Relaxed surfaces of WCr2O6 (P42/mnm)

Miller indices refer to the conventional cell with roughly a = 4.6 Å, c = 8.8 Å. A slab's termination, or an adsorbate's site, needn't be the most stable one. Unless it was free, the lattice is the bulk crystal's, which may come from another functional.

A (110) slab with OH added as an adsorbate (Cr12HO37W6, net moment 1 μB), relaxed in r2SCAN with the first 33 atoms held:
56
Lattice="6.4878 0 0 0 8.8405 0 0 0 25.1131" pbc="T T F"
O 0 8.84 6.094
O 3.244 2.945 6.822
O 3.244 5.896 6.822
W 0 0 7.802
W 3.244 4.42 7.842
O 1.26 4.42 7.926
O 5.228 4.42 7.926
O 1.293 1.444 8.015
O 5.195 1.444 8.015
O 1.293 7.396 8.016
O 5.195 7.396 8.016
Cr 3.244 1.588 8.223
Cr 0 2.947 8.174
Cr 0 5.894 8.174
Cr 3.244 7.252 8.223
O 3.244 0 9.332
O 3.244 3.063 9.35
O 3.244 5.777 9.35
O 0 0 10.005
O 0 3.001 10.033
O 0 5.84 10.033
W 3.244 0 11.307
Cr 0 1.376 11.307
O 1.984 1.421 11.307
O 4.504 1.421 11.307
Cr 3.244 2.982 11.307
W 0 4.42 11.307
O 1.925 4.42 11.307
O 4.563 4.42 11.307
Cr 3.244 5.859 11.307
O 1.984 7.419 11.307
O 4.504 7.419 11.307
Cr 0 7.464 11.307
O 0.002 3.014 12.587
O 0.003 5.841 12.572
O 0.002 8.839 12.605
O 3.241 8.834 13.249
O 3.232 3.024 13.273
O 3.246 5.784 13.315
Cr 0.002 2.952 14.443
Cr 6.484 5.9 14.421
O 1.287 1.472 14.537
O 5.195 1.474 14.536
Cr 3.243 7.373 14.524
W 3.25 4.295 14.603
O 1.263 7.386 14.62
O 5.221 7.394 14.593
Cr 3.24 1.341 14.655
O 1.272 4.436 14.708
O 5.208 4.433 14.681
W 6.481 8.837 14.798
O 3.239 0.065 15.753
O 3.238 2.955 15.809
O 3.274 5.889 15.883
O 6.481 0.082 16.503
H 2.693 5.982 16.644
